Relaxed surfaces of ScHf2N3 (P-3m1)

Miller indices refer to the conventional cell with roughly a = 3.2 Å, c = 7.8 Å. A slab's termination, or an adsorbate's site, needn't be the most stable one. Unless it was free, the lattice is the bulk crystal's, which may come from another functional.

A (0001) slab (4 Hf, 6 N and 2 Sc atoms), relaxed in r2SCAN:
12
Lattice="3.1922 0 0 0 5.529 0 0 0 22.8228" pbc="T T F"
Sc 0 5.366 7.694
N 1.596 0.814 8.803
N 0 3.777 8.959
Hf 0 1.861 9.981
Hf 1.596 4.578 10.151
N 0 0.046 11.431
N 1.596 2.718 11.392
Hf 0 3.715 12.672
Hf 1.596 0.903 12.842
N 1.596 4.517 13.864
N 0 1.95 14.019
Sc 1.596 2.927 15.129

A (0001) slab with H added as an adsorbate (1 H, 8 Hf, 12 N and 4 Sc atoms), relaxed in r2SCAN with the first 14 atoms held:
25
Lattice="3.1922 5.529 0 -3.1922 5.529 0 0 0 22.8228" pbc="T T F"
Sc 0 5.366 6.444
Sc 0 10.895 6.444
N -1.596 6.343 7.553
N 1.596 6.343 7.553
N 0 3.777 7.709
N 0 9.306 7.709
Hf 0 1.861 8.731
Hf 0 7.39 8.731
Hf -1.596 4.578 8.901
Hf 1.596 4.578 8.901
N -1.596 8.247 10.142
N 1.596 8.247 10.142
N 0 0.046 10.181
N 0 5.575 10.181
Hf 0 3.718 11.403
Hf 0 9.24 11.445
Hf -1.587 6.429 11.59
Hf 1.587 6.429 11.59
N -1.587 4.518 12.614
N 1.587 4.518 12.614
N 0 1.935 12.734
N 0 7.478 12.797
Sc -1.522 2.921 13.876
Sc 1.522 2.921 13.876
H 0 3.124 15.255
